Relaxed point defects in Mg5Te4Se (P3m1)

Each is one defect in a periodic cell, named by the atoms that it adds and removes. Nearby atoms may have rearranged, and its site needn't be the most stable one. Unless it was free, the lattice is the bulk crystal's, which may come from another functional.

I in place of one Te atom (IMg40Se8Te31, charge -1), relaxed in r2SCAN+rVV10:
80
Lattice="8.9805 0 0 4.4902 7.7773 0 0 0 36.4915" pbc="T T T"
Mg 2.247 3.876 0.04
Mg 8.981 7.766 0.024
Mg 6.731 3.877 0.065
Mg 4.487 7.765 0.068
Se 8.991 2.589 0.641
Se 4.488 2.573 0.676
Se 6.751 6.481 0.65
Se 11.217 6.471 0.661
Mg 8.976 2.561 3.214
Mg 11.166 6.442 3.241
Mg 6.754 6.455 3.226
Mg 4.453 2.523 3.264
Te 6.718 3.844 4.124
Te 4.468 7.726 4.102
Te 11.194 3.85 4.201
Te 8.955 7.727 4.287
Mg 6.758 3.84 6.949
Mg 4.492 7.7 6.915
Mg 2.233 3.844 7.039
Mg 8.981 7.722 7.197
Se 8.977 2.499 7.546
Se 4.515 2.595 7.496
Se 6.696 6.407 7.577
Se 11.28 6.431 7.595
Mg 8.958 2.349 10.126
Mg 4.509 2.592 10.06
Mg 6.6 6.382 10.174
Mg 11.323 6.419 10.201
Te 8.943 7.721 10.761
Te 2.199 3.758 10.967
Te 6.768 3.758 11.079
Te 4.487 7.664 11.357
Mg 4.434 0.062 13.571
Mg 2.136 3.69 13.794
Mg 6.814 3.701 13.88
Te 10.949 6.301 14.493
Te 6.983 6.295 14.683
Mg 4.465 7.336 14.65
Te 4.467 2.561 14.769
Te 8.985 2.35 14.986
Mg 11.742 6.505 17.221
Mg 5.817 6.407 17.258
Mg 4.538 2.384 17.629
Mg 8.987 3.079 17.667
Te 9.166 7.523 18.362
Te 2.416 3.978 18.565
Te 6.602 4.045 18.638
I 9.074 0.649 19.258
Mg 4.623 0.017 21.09
Mg 2.348 3.999 21.329
Mg 6.672 4.072 21.396
Mg 9.064 0.37 21.987
Te 4.538 2.57 22.324
Te 11.323 6.596 22.395
Te 6.848 6.665 22.43
Te 8.993 3.05 22.594
Mg 4.484 2.573 25.104
Mg 6.765 6.54 25.183
Mg 11.208 6.483 25.153
Mg 8.953 2.745 25.327
Te 8.962 0.07 26.127
Te 4.513 0.019 26.217
Te 2.304 3.91 26.226
Te 6.636 3.961 26.213
Mg 8.989 0.052 28.92
Mg 4.517 0.023 28.993
Mg 2.289 3.916 28.999
Mg 6.721 3.943 28.989
Te 8.989 2.644 29.94
Te 4.518 2.609 29.995
Te 6.736 6.541 29.958
Te 11.267 6.517 29.963
Mg 8.96 2.585 32.745
Mg 4.485 2.578 32.782
Mg 6.708 6.477 32.758
Mg 11.23 6.47 32.756
Te 6.72 3.882 33.739
Te 11.208 3.872 33.719
Te 8.969 7.749 33.712
Te 13.451 7.775 33.743

I in place of one Te atom (IMg90Se18Te71, charge +1), relaxed in r2SCAN+rVV10:
180
Lattice="13.4707 0 0 6.7354 11.666 0 0 0 36.4915" pbc="T T T"
Mg 4.505 0.003 0.036
Mg 8.99 0.004 0.034
Mg 6.745 3.895 0.033
Mg 4.502 7.779 0.032
Mg 8.99 7.78 0.034
Mg 13.482 7.786 0.037
Mg 2.271 3.902 0.05
Mg 11.218 3.904 0.052
Mg 6.747 11.646 0.053
Se 4.505 2.597 0.638
Se 8.988 2.596 0.639
Se 13.481 2.595 0.604
Se 6.747 6.487 0.637
Se 11.239 6.492 0.639
Se 15.728 6.49 0.639
Se 8.998 10.372 0.64
Se 13.485 10.377 0.637
Se 17.969 10.371 0.639
Mg 4.492 2.588 3.211
Mg 8.978 2.588 3.211
Mg 13.469 2.589 3.189
Mg 6.736 6.479 3.208
Mg 11.227 6.483 3.212
Mg 15.716 6.481 3.211
Mg 8.985 10.366 3.213
Mg 13.472 10.368 3.207
Mg 17.958 10.365 3.211
Te 0 0.001 4.158
Te 6.734 3.887 4.166
Te 11.229 3.885 4.158
Te 15.711 3.883 4.155
Te 4.49 7.773 4.168
Te 8.98 7.774 4.168
Te 13.471 7.777 4.166
Te 11.227 11.663 4.167
Te 15.715 11.663 4.168
Mg 0.008 0.005 6.967
Mg 4.499 0.005 6.972
Mg 8.988 0.004 6.972
Mg 2.252 3.892 6.964
Mg 6.743 3.894 6.971
Mg 11.235 3.893 6.967
Mg 4.499 7.781 6.972
Mg 8.988 7.781 6.973
Mg 13.479 7.783 6.971
Se 4.498 2.599 7.589
Se 8.991 2.599 7.589
Se 13.48 2.598 7.587
Se 6.745 6.486 7.593
Se 11.235 6.485 7.589
Se 15.725 6.485 7.589
Se 8.989 10.376 7.589
Se 13.48 10.375 7.593
Se 17.972 10.376 7.589
Mg 4.482 2.585 10.154
Mg 8.974 2.585 10.154
Mg 13.464 2.585 10.153
Mg 6.728 6.473 10.157
Mg 11.219 6.472 10.154
Mg 15.709 6.472 10.154
Mg 8.972 10.362 10.154
Mg 13.464 10.362 10.157
Mg 17.955 10.362 10.154
Te 6.728 3.88 11.128
Te 11.219 3.881 11.129
Te 15.707 3.88 11.129
Te 8.974 7.77 11.128
Te 13.463 7.768 11.128
Te 17.952 7.77 11.128
Te 11.217 11.658 11.128
Te 15.709 11.658 11.128
Te 20.198 11.659 11.129
Mg 0.01 0.009 13.921
Mg 4.5 0.01 13.921
Mg 8.991 0.01 13.921
Mg 2.256 3.898 13.922
Mg 6.746 3.898 13.922
Mg 11.236 3.898 13.922
Mg 4.5 7.787 13.921
Mg 8.991 7.787 13.921
Mg 13.481 7.787 13.921
Te 4.501 2.603 14.888
Te 8.991 2.602 14.888
Te 13.481 2.602 14.887
Te 6.745 6.491 14.888
Te 11.236 6.491 14.888
Te 15.726 6.491 14.888
Te 8.991 10.38 14.888
Te 13.481 10.38 14.888
Te 17.971 10.38 14.888
Mg 4.485 2.581 17.673
Mg 8.974 2.581 17.673
Mg 13.464 2.582 17.672
Mg 6.728 6.47 17.674
Mg 11.219 6.471 17.673
Mg 15.709 6.471 17.673
Mg 8.975 10.359 17.673
Mg 13.465 10.359 17.673
Mg 17.953 10.359 17.673
Te 2.239 3.878 18.646
Te 6.729 3.877 18.649
Te 11.219 3.878 18.647
Te 4.483 7.767 18.649
Te 8.974 7.766 18.649
Te 13.464 7.767 18.649
Te 6.729 11.654 18.646
Te 11.22 11.655 18.65
Te 15.709 11.655 18.651
Mg 0.019 0.007 21.423
Mg 4.511 0.012 21.429
Mg 8.999 0.013 21.429
Mg 2.269 3.904 21.423
Mg 6.755 3.902 21.428
Mg 11.24 3.903 21.424
Mg 4.51 7.79 21.428
Mg 8.998 7.79 21.428
Mg 13.49 7.792 21.428
Te 4.509 2.607 22.41
Te 9.001 2.606 22.412
Te 13.492 2.605 22.398
Te 6.754 6.494 22.407
Te 11.246 6.493 22.409
Te 15.736 6.493 22.41
Te 9 10.384 22.409
Te 13.492 10.383 22.409
Te 17.982 10.384 22.412
Mg 4.506 2.584 25.183
Mg 8.974 2.585 25.185
Mg 13.476 2.589 25.162
Mg 6.739 6.477 25.182
Mg 11.23 6.492 25.181
Mg 15.72 6.493 25.182
Mg 8.997 10.359 25.182
Mg 13.476 10.369 25.183
Mg 17.956 10.36 25.185
Te 0.007 0.006 26.166
Te 2.242 3.883 26.166
Te 6.739 3.888 26.177
Te 11.24 3.882 26.166
Te 4.497 7.772 26.177
Te 8.982 7.772 26.174
Te 13.475 7.777 26.165
Te 11.232 11.663 26.167
Te 15.721 11.664 26.166
Mg 4.537 0.002 28.939
Mg 8.997 0.007 28.94
Mg 2.414 3.984 28.908
Mg 11.119 3.986 28.911
Mg 13.496 7.815 28.938
Mg 6.769 11.519 28.913
Mg 6.763 3.904 28.955
Mg 4.519 7.791 28.955
Mg 9.001 7.786 28.952
Te 6.76 6.493 29.933
Te 13.504 10.387 29.949
Te 4.52 2.583 29.954
Te 9.009 2.588 29.953
I 13.497 2.601 29.984
Te 11.269 6.51 29.955
Te 15.723 6.509 29.953
Te 9.031 10.387 29.955
Te 17.973 10.393 29.954
Mg 6.738 6.475 32.731
Mg 4.513 2.573 32.759
Mg 8.958 2.576 32.756
Mg 11.232 6.508 32.759
Mg 15.714 6.502 32.757
Mg 9.017 10.345 32.758
Mg 17.941 10.345 32.756
Mg 13.479 10.37 32.75
Mg 13.465 2.575 33.114
Te 2.281 3.904 33.706
Te 6.735 3.891 33.709
Te 11.184 3.913 33.709
Te 4.498 7.762 33.708
Te 8.976 7.764 33.711
Te 13.474 7.782 33.717
Te 6.744 11.597 33.71
Te 11.236 11.659 33.716
Te 15.721 11.661 33.713

I in place of one Te atom (IMg40Se8Te31, atomic moments summing to 0.2 μB), relaxed in HSE06:
80
Lattice="8.9805 0 0 4.4902 7.7773 0 0 0 36.4915" pbc="T T T"
Mg 2.248 3.892 0.012
Mg 4.51 0.013 0.081
Se 4.514 2.626 0.647
Se 11.264 6.49 0.649
Se 8.994 2.602 0.651
Se 6.747 6.491 0.653
Mg 4.485 2.599 3.207
Mg 8.967 2.578 3.21
Mg 6.717 6.466 3.212
Mg 11.233 6.467 3.207
Te 8.972 7.767 4.146
Te 6.727 3.877 4.186
Te 11.21 3.874 4.171
Te 13.46 7.767 4.189
Mg 4.505 0.013 6.94
Mg 0.015 0.013 6.973
Mg 2.259 3.901 6.958
Mg 6.751 3.901 6.97
Se 4.508 2.606 7.585
Se 9.001 2.61 7.595
Se 6.758 6.499 7.59
Se 11.241 6.497 7.586
Mg 4.475 2.577 10.145
Mg 6.725 6.47 10.149
Mg 11.21 6.468 10.145
Mg 8.968 2.581 10.153
Te 6.716 3.873 11.114
Te 11.21 3.874 11.116
Te 8.965 7.762 11.116
Te 13.453 7.761 11.114
Mg 4.503 0.02 13.903
Mg 8.99 0.025 13.907
Mg 2.257 3.909 13.907
Mg 6.747 3.907 13.906
Te 6.75 6.504 14.847
Te 4.505 2.613 14.854
Te 8.995 2.618 14.862
Te 11.239 6.505 14.856
Mg 4.465 2.574 17.649
Mg 6.719 6.467 17.638
Mg 8.959 2.576 17.66
Mg 11.2 6.463 17.651
Te 6.707 3.875 18.596
Te 11.202 3.87 18.611
Te 8.954 7.758 18.612
Te 13.449 7.751 18.595
Mg 0.02 0.005 21.39
Mg 4.491 0.013 21.41
Mg 2.262 3.908 21.41
Mg 6.744 3.916 21.391
Te 4.513 2.611 22.35
Te 8.99 2.605 22.328
Te 11.242 6.508 22.346
Te 6.747 6.498 22.389
Mg 4.482 2.612 25.146
Mg 8.936 2.571 25.12
Mg 11.235 6.47 25.141
Mg 6.719 6.474 25.199
Te 4.492 0.004 26.112
Te 8.964 0.008 26.139
Te 6.733 3.875 26.144
Te 11.184 3.869 26.06
Mg 3.283 4.48 28.53
Mg 4.517 0.015 28.894
Mg 6.474 4.023 28.916
Mg 4.472 7.476 28.91
I 8.897 2.536 29.858
Te 4.473 2.502 30.047
Te 6.819 6.532 29.991
Te 11.134 6.498 30.037
Mg 8.944 2.563 32.715
Mg 4.47 2.555 32.814
Mg 6.767 6.49 32.765
Mg 11.198 6.455 32.804
Te 11.177 3.843 33.713
Te 6.727 3.88 33.687
Te 4.486 7.76 33.682
Te 8.979 7.757 33.801
Mg 0.021 0.015 36.482
Mg 6.759 3.902 36.486

I in place of one Te atom (IMg40Se8Te31, charge -1), relaxed in HSE06:
80
Lattice="8.9805 0 0 4.4902 7.7773 0 0 0 36.4915" pbc="T T T"
Mg 4.515 0.014 0.091
Se 4.509 2.63 0.685
Se 8.989 2.596 0.682
Se 6.741 6.487 0.68
Se 11.266 6.479 0.687
Mg 4.48 2.596 3.226
Mg 8.967 2.574 3.224
Mg 6.715 6.462 3.223
Mg 11.23 6.459 3.227
Te 6.726 3.873 4.216
Te 11.206 3.87 4.212
Te 8.969 7.763 4.187
Te 13.459 7.763 4.22
Mg 0.016 0.015 6.992
Mg 4.506 0.014 6.97
Mg 2.259 3.902 6.987
Mg 6.752 3.903 6.99
Se 4.509 2.609 7.621
Se 8.999 2.61 7.628
Se 6.757 6.5 7.623
Se 11.243 6.499 7.62
Mg 4.473 2.581 10.175
Mg 8.962 2.58 10.18
Mg 6.72 6.47 10.177
Mg 11.209 6.47 10.175
Te 6.713 3.875 11.14
Te 11.204 3.874 11.137
Te 8.961 7.763 11.132
Te 13.451 7.762 11.142
Mg 4.503 0.025 13.92
Mg 8.993 0.033 13.934
Mg 6.754 3.91 13.933
Mg 11.232 3.911 13.929
Te 4.504 2.62 14.858
Te 8.997 2.621 14.894
Te 6.752 6.51 14.859
Te 11.24 6.509 14.861
Mg 4.468 2.582 17.653
Mg 8.967 2.583 17.703
Mg 6.722 6.473 17.651
Mg 11.204 6.468 17.656
Te 6.703 3.884 18.58
Te 11.218 3.884 18.605
Te 13.452 7.749 18.582
Te 8.959 7.767 18.594
Mg 4.514 0.031 21.399
Mg 2.301 3.933 21.419
Mg 6.737 3.933 21.385
Mg 4.521 7.772 21.39
Te 9.007 2.619 22.187
Te 4.531 2.615 22.349
Te 6.776 6.513 22.343
Te 11.247 6.526 22.343
Mg 8.981 2.598 24.985
Mg 4.534 2.645 25.182
Mg 6.752 6.494 25.183
Mg 11.279 6.502 25.173
Te 9.017 0.078 26.025
Te 6.823 3.889 26.039
Te 11.191 3.875 25.963
Te 4.524 0.029 26.129
Mg 3.26 4.459 28.467
Mg 6.144 4.326 28.765
Mg 4.558 7.039 28.76
Mg 4.607 0.068 28.96
I 8.78 2.438 29.811
Te 4.424 2.523 30.09
Te 11.107 6.418 30.073
Te 6.945 6.608 30.09
Mg 8.913 2.531 32.551
Mg 4.436 2.527 32.804
Mg 11.159 6.431 32.785
Mg 6.753 6.471 32.806
Te 6.719 3.84 33.689
Te 11.125 3.811 33.71
Te 13.432 7.754 33.684
Te 8.967 7.743 33.858
Mg 0.015 0.015 36.45
Mg 6.759 3.895 36.454
Mg 11.219 3.885 36.467

Ga in place of one Mg atom (GaMg39Se8Te32, charge -1), relaxed in r2SCAN+rVV10:
80
Lattice="8.9805 0 0 4.4902 7.7773 0 0 0 36.4915" pbc="T T T"
Mg 6.761 3.908 0.047
Mg 4.501 0.003 0.078
Mg 11.228 3.904 0.074
Se 4.517 2.616 0.575
Se 6.731 6.506 0.647
Se 11.266 6.51 0.631
Se 8.994 2.586 0.652
Mg 4.504 2.604 3.138
Mg 8.97 2.519 3.241
Mg 6.666 6.512 3.235
Mg 11.288 6.518 3.215
Te 4.487 0.009 4.039
Te 2.25 3.884 4.043
Te 6.724 3.886 4.101
Te 13.46 7.771 4.35
Mg 4.529 0.037 6.85
Mg 2.284 3.942 6.852
Mg 6.762 3.935 6.905
Mg 0.033 0.054 7.38
Se 9.032 2.77 7.442
Se 6.881 6.485 7.465
Se 11.159 6.471 7.491
Se 4.518 2.631 7.56
Mg 9.019 2.778 10.011
Mg 6.868 6.478 10.038
Mg 11.156 6.47 10.069
Mg 4.491 2.611 10.151
Te 9.01 0.07 10.32
Te 6.744 3.923 11.1
Te 4.513 0.033 11.208
Te 11.247 3.931 11.19
Ga 4.3 7.388 13.513
Mg 4.426 0.016 14.039
Mg 11.093 3.829 14.022
Mg 6.839 3.882 13.963
Te 8.957 2.291 14.81
Te 4.49 2.662 14.896
Te 6.696 6.478 14.923
Te 11.001 6.365 15.071
Mg 8.982 2.498 17.573
Mg 4.493 2.612 17.664
Mg 6.754 6.454 17.663
Mg 11.127 6.427 17.788
Te 6.775 3.846 18.645
Te 4.433 0.044 18.742
Te 2.204 3.805 18.704
Te 4.463 7.7 18.668
Mg 0.019 0.001 21.42
Mg 6.776 3.9 21.411
Mg 4.494 0.051 21.492
Mg 2.248 3.889 21.459
Te 6.754 6.487 22.446
Te 11.238 6.499 22.437
Te 8.995 2.587 22.454
Te 4.524 2.651 22.462
Mg 4.492 2.6 25.23
Mg 8.969 2.581 25.225
Mg 6.727 6.471 25.218
Mg 11.219 6.476 25.209
Te 6.732 3.884 26.231
Te 11.212 3.882 26.206
Te 8.97 7.774 26.201
Te 13.46 7.762 26.214
Mg 0.008 0.011 29
Mg 4.502 0.022 28.988
Mg 2.26 3.902 28.993
Mg 6.744 3.902 29.014
Te 4.502 2.609 29.988
Te 8.999 2.61 29.964
Te 6.754 6.504 29.963
Te 11.234 6.497 29.968
Mg 4.477 2.581 32.795
Mg 8.977 2.595 32.761
Mg 6.74 6.473 32.761
Mg 11.208 6.469 32.769
Te 6.73 3.882 33.717
Te 11.207 3.88 33.74
Te 8.968 7.759 33.744
Te 13.464 7.769 33.68
Mg 0.014 0.013 36.482

Ga in place of one Mg atom (GaMg89Se18Te72, charge +1), relaxed in r2SCAN+rVV10:
180
Lattice="13.4707 0 0 6.7354 11.666 0 0 0 36.4915" pbc="T T T"
Mg 4.496 0.001 0.031
Mg 8.985 0.002 0.029
Mg 6.739 3.897 0.023
Mg 4.5 7.775 0.023
Mg 8.98 7.776 0.024
Mg 13.475 7.781 0.03
Mg 13.476 0.021 0.052
Mg 11.248 3.882 0.052
Mg 15.701 3.88 0.055
Se 4.485 2.605 0.616
Se 8.998 2.606 0.614
Se 13.475 2.594 0.648
Se 6.742 6.485 0.633
Se 11.229 6.472 0.616
Se 15.724 6.47 0.616
Se 8.974 10.377 0.617
Se 13.478 10.374 0.636
Se 17.981 10.377 0.614
Mg 4.489 2.589 3.196
Mg 8.978 2.589 3.194
Mg 13.468 2.588 3.228
Mg 6.733 6.477 3.204
Mg 11.222 6.478 3.195
Mg 15.714 6.478 3.196
Mg 8.978 10.364 3.196
Mg 13.469 10.366 3.207
Mg 17.96 10.365 3.194
Te 2.248 3.888 4.161
Te 6.733 3.882 4.155
Te 11.219 3.888 4.161
Te 8.979 7.773 4.157
Te 13.468 7.77 4.153
Te 17.957 7.774 4.156
Te 6.733 11.656 4.161
Te 11.22 11.663 4.153
Te 15.717 11.663 4.153
Mg 0.005 0.002 6.975
Mg 4.495 0.004 6.967
Mg 8.986 0.004 6.967
Mg 2.251 3.893 6.975
Mg 6.741 3.892 6.968
Mg 11.229 3.893 6.975
Mg 4.495 7.781 6.969
Mg 8.986 7.781 6.97
Mg 13.476 7.781 6.967
Se 4.497 2.596 7.588
Se 8.986 2.596 7.588
Se 13.477 2.597 7.587
Se 6.742 6.485 7.586
Se 11.232 6.486 7.588
Se 15.722 6.486 7.588
Se 8.988 10.374 7.588
Se 13.477 10.374 7.585
Se 17.967 10.374 7.588
Mg 4.482 2.583 10.158
Mg 8.971 2.583 10.159
Mg 13.462 2.583 10.158
Mg 6.726 6.472 10.157
Mg 11.217 6.472 10.158
Mg 15.707 6.472 10.158
Mg 8.972 10.36 10.158
Mg 13.462 10.361 10.157
Mg 17.951 10.36 10.158
Te 6.726 3.879 11.134
Te 11.216 3.879 11.133
Te 15.706 3.879 11.133
Te 8.97 7.768 11.134
Te 13.461 7.768 11.134
Te 17.951 7.767 11.134
Te 11.216 11.656 11.134
Te 15.706 11.656 11.134
Te 20.196 11.656 11.133
Mg 0.009 0.006 13.935
Mg 4.499 0.007 13.935
Mg 8.989 0.007 13.936
Mg 2.254 3.896 13.935
Mg 6.744 3.896 13.935
Mg 11.234 3.896 13.935
Mg 4.499 7.784 13.935
Mg 8.989 7.784 13.936
Mg 13.479 7.785 13.935
Te 4.499 2.6 14.903
Te 8.989 2.6 14.903
Te 13.48 2.6 14.902
Te 6.744 6.488 14.904
Te 11.235 6.489 14.903
Te 15.725 6.489 14.903
Te 8.99 10.377 14.903
Te 13.48 10.377 14.905
Te 17.97 10.377 14.903
Mg 4.482 2.581 17.697
Mg 8.969 2.582 17.697
Mg 13.461 2.582 17.695
Mg 6.726 6.471 17.698
Mg 11.216 6.472 17.696
Mg 15.706 6.472 17.697
Mg 8.972 10.359 17.697
Mg 13.461 10.359 17.698
Mg 17.95 10.358 17.697
Te 6.725 3.879 18.672
Te 11.215 3.879 18.667
Te 15.707 3.879 18.667
Te 8.972 7.767 18.671
Te 13.461 7.767 18.672
Te 17.951 7.767 18.672
Te 11.216 11.656 18.671
Te 15.706 11.656 18.671
Te 20.196 11.655 18.667
Mg 0.007 0.001 21.451
Mg 4.496 0.006 21.456
Mg 8.989 0.007 21.456
Mg 2.256 3.896 21.45
Mg 6.741 3.893 21.457
Mg 11.229 3.896 21.45
Mg 4.496 7.781 21.457
Mg 8.988 7.782 21.456
Mg 13.478 7.78 21.456
Te 4.494 2.598 22.438
Te 8.988 2.599 22.436
Te 13.478 2.598 22.426
Te 6.742 6.486 22.428
Te 11.233 6.485 22.437
Te 15.722 6.483 22.438
Te 8.985 10.375 22.435
Te 13.478 10.375 22.426
Te 17.969 10.374 22.435
Mg 4.472 2.582 25.216
Mg 8.974 2.582 25.215
Mg 13.459 2.579 25.201
Mg 6.724 6.468 25.206
Mg 11.217 6.462 25.216
Mg 15.703 6.461 25.217
Mg 8.965 10.361 25.215
Mg 13.46 10.358 25.202
Mg 17.954 10.36 25.215
Te 13.459 0.002 26.222
Te 6.722 3.876 26.187
Te 11.228 3.867 26.222
Te 15.69 3.867 26.225
Te 8.97 7.764 26.185
Te 13.46 7.766 26.183
Te 17.949 7.763 26.186
Te 11.214 11.653 26.183
Te 15.705 11.653 26.183
Mg 4.503 -0.001 28.956
Mg 2.271 3.901 29
Mg 6.738 3.896 28.961
Mg 11.206 3.904 28.997
Mg 4.499 7.772 28.961
Mg 8.982 7.774 28.959
Mg 13.478 7.787 28.956
Mg 6.741 11.633 28.996
Mg 15.717 11.665 28.956
Te 8.979 2.589 29.947
Te 6.742 6.483 29.944
Te 11.235 6.49 29.946
Te 15.718 6.489 29.95
Te 8.997 10.368 29.945
Te 17.959 10.367 29.947
Te 4.5 2.588 29.95
Te 13.479 10.373 29.95
Te 13.473 2.588 30.097
Mg 4.495 2.551 32.721
Mg 8.958 2.554 32.717
Mg 6.725 6.468 32.723
Mg 11.238 6.5 32.716
Mg 15.686 6.493 32.721
Mg 9.007 10.361 32.715
Mg 13.466 10.362 32.732
Mg 17.921 10.358 32.717
Ga 13.461 2.581 32.753
Te 13.465 0.1 33.661
Te 11.315 3.826 33.661
Te 15.609 3.818 33.665
Te 6.725 3.878 33.706
Te 4.481 7.761 33.704
Te 8.969 7.765 33.704
Te 13.462 7.773 33.717
Te 11.221 11.652 33.718
Te 15.709 11.655 33.717

Ga in place of one Mg atom (GaMg39Se8Te32, charge +1), relaxed in HSE06:
80
Lattice="8.9805 0 0 4.4902 7.7773 0 0 0 36.4915" pbc="T T T"
Mg 4.504 0.014 0.09
Mg 8.995 0.031 0.074
Mg 6.767 3.892 0.075
Mg 11.214 3.888 0.079
Se 4.508 2.631 0.581
Se 8.994 2.605 0.635
Se 6.74 6.49 0.59
Se 11.26 6.489 0.583
Mg 4.49 2.605 3.184
Mg 8.974 2.588 3.233
Mg 6.726 6.477 3.191
Mg 11.233 6.476 3.186
Te 4.487 -0.001 4.082
Te 6.725 3.889 4.128
Te 11.223 3.887 4.117
Te 4.485 7.766 4.13
Mg 4.511 0.021 6.936
Mg 0.021 0.019 6.969
Mg 2.267 3.911 6.959
Mg 6.754 3.91 6.968
Se 4.514 2.614 7.536
Se 9.007 2.618 7.539
Se 6.766 6.509 7.537
Se 11.246 6.507 7.535
Mg 4.487 2.59 10.123
Mg 8.981 2.594 10.126
Mg 6.739 6.484 10.125
Mg 11.22 6.483 10.123
Te 6.729 3.886 11.079
Te 11.221 3.888 11.086
Te 8.976 7.776 11.09
Te 13.465 7.773 11.079
Mg 0.014 0.024 13.896
Mg 4.505 0.025 13.901
Mg 2.259 3.914 13.9
Mg 6.749 3.913 13.895
Te 4.506 2.62 14.854
Te 8.996 2.619 14.852
Te 6.752 6.508 14.852
Te 11.242 6.509 14.855
Mg 4.471 2.574 17.653
Mg 8.962 2.578 17.652
Mg 6.722 6.469 17.651
Mg 11.203 6.466 17.653
Te 6.712 3.872 18.626
Te 11.205 3.871 18.632
Te 8.959 7.761 18.647
Te 13.449 7.757 18.625
Mg 4.497 0.004 21.435
Mg 2.251 3.892 21.415
Mg 6.734 3.893 21.408
Mg 4.493 7.773 21.406
Te 4.497 2.605 22.43
Te 8.984 2.594 22.402
Te 6.737 6.482 22.419
Te 11.24 6.481 22.429
Mg 4.463 2.571 25.198
Mg 8.951 2.561 25.159
Mg 6.695 6.443 25.188
Mg 11.208 6.447 25.196
Te 6.72 3.848 26.222
Te 11.179 3.847 26.213
Te 8.947 7.742 26.162
Te 13.441 7.762 26.222
Mg 4.498 0.001 28.904
Mg 2.269 3.9 28.967
Mg 6.719 3.903 28.976
Mg 4.5 7.746 28.977
Te 4.497 2.581 29.947
Te 11.221 6.49 29.949
Te 6.764 6.491 29.955
Te 8.988 2.59 30.09
Mg 4.477 2.522 32.698
Ga 8.967 2.572 32.735
Mg 6.786 6.5 32.702
Mg 11.161 6.49 32.7
Te 8.972 0.073 33.666
Te 6.807 3.83 33.666
Te 11.124 3.819 33.671
Te 8.973 7.766 33.763

Ga in place of one Mg atom (GaMg39Se8Te32, atomic moments summing to 0.6 μB), relaxed in HSE06:
80
Lattice="8.9805 0 0 4.4902 7.7773 0 0 0 36.4915" pbc="T T T"
Se 4.513 2.597 0.631
Se 9.006 2.62 0.612
Se 6.744 6.497 0.61
Se 11.241 6.51 0.626
Mg 4.486 2.584 3.192
Mg 8.976 2.591 3.174
Mg 6.724 6.476 3.174
Mg 11.22 6.484 3.187
Te 6.729 3.882 4.152
Te 11.216 3.885 4.15
Te 8.965 7.766 4.156
Te 13.464 7.776 4.155
Mg 0.023 0.023 6.944
Mg 4.51 0.021 6.945
Mg 2.267 3.911 6.94
Mg 6.758 3.911 6.942
Se 4.516 2.619 7.58
Se 9.007 2.62 7.582
Se 6.76 6.507 7.584
Se 11.252 6.508 7.581
Mg 4.487 2.592 10.142
Mg 8.979 2.592 10.143
Mg 6.733 6.479 10.145
Mg 11.223 6.48 10.143
Te 6.729 3.884 11.119
Te 11.219 3.885 11.119
Te 8.974 7.774 11.119
Te 13.464 7.774 11.118
Mg 0.014 0.024 13.911
Mg 4.504 0.025 13.913
Mg 2.26 3.914 13.912
Mg 6.749 3.914 13.912
Te 4.506 2.62 14.874
Te 8.997 2.619 14.871
Te 6.751 6.509 14.873
Te 11.242 6.509 14.873
Mg 4.47 2.576 17.67
Mg 8.959 2.575 17.665
Mg 6.714 6.463 17.668
Mg 11.206 6.464 17.669
Te 6.713 3.869 18.631
Te 11.2 3.868 18.63
Te 8.956 7.757 18.627
Te 13.447 7.759 18.632
Mg 4.491 0.001 21.424
Mg 8.983 0.005 21.43
Mg 6.741 3.888 21.43
Mg 11.224 3.889 21.427
Te 4.494 2.596 22.386
Te 8.987 2.597 22.403
Te 6.74 6.484 22.387
Te 11.229 6.485 22.386
Mg 4.464 2.563 25.183
Mg 8.956 2.563 25.205
Mg 6.716 6.454 25.184
Mg 11.199 6.452 25.184
Te 6.703 3.859 26.148
Te 13.444 7.739 26.146
Te 11.201 3.859 26.153
Te 8.954 7.747 26.154
Mg 2.249 3.881 28.949
Mg 6.733 3.882 28.943
Mg 4.495 7.759 28.941
Mg 8.985 7.771 28.95
Te 4.496 2.587 29.914
Te 8.982 2.579 29.895
Te 6.743 6.474 29.915
Te 11.232 6.476 29.914
Mg 4.486 2.548 32.706
Ga 9.012 2.634 32.73
Mg 6.705 6.458 32.709
Mg 11.211 6.485 32.706
Te 8.949 0.019 33.668
Te 2.31 3.909 33.698
Te 6.703 3.85 33.68
Te 8.951 7.74 33.684
Mg 4.497 0.008 36.477
Mg 8.987 0.02 36.469
Mg 2.28 3.913 36.488
Mg 6.741 3.896 36.476
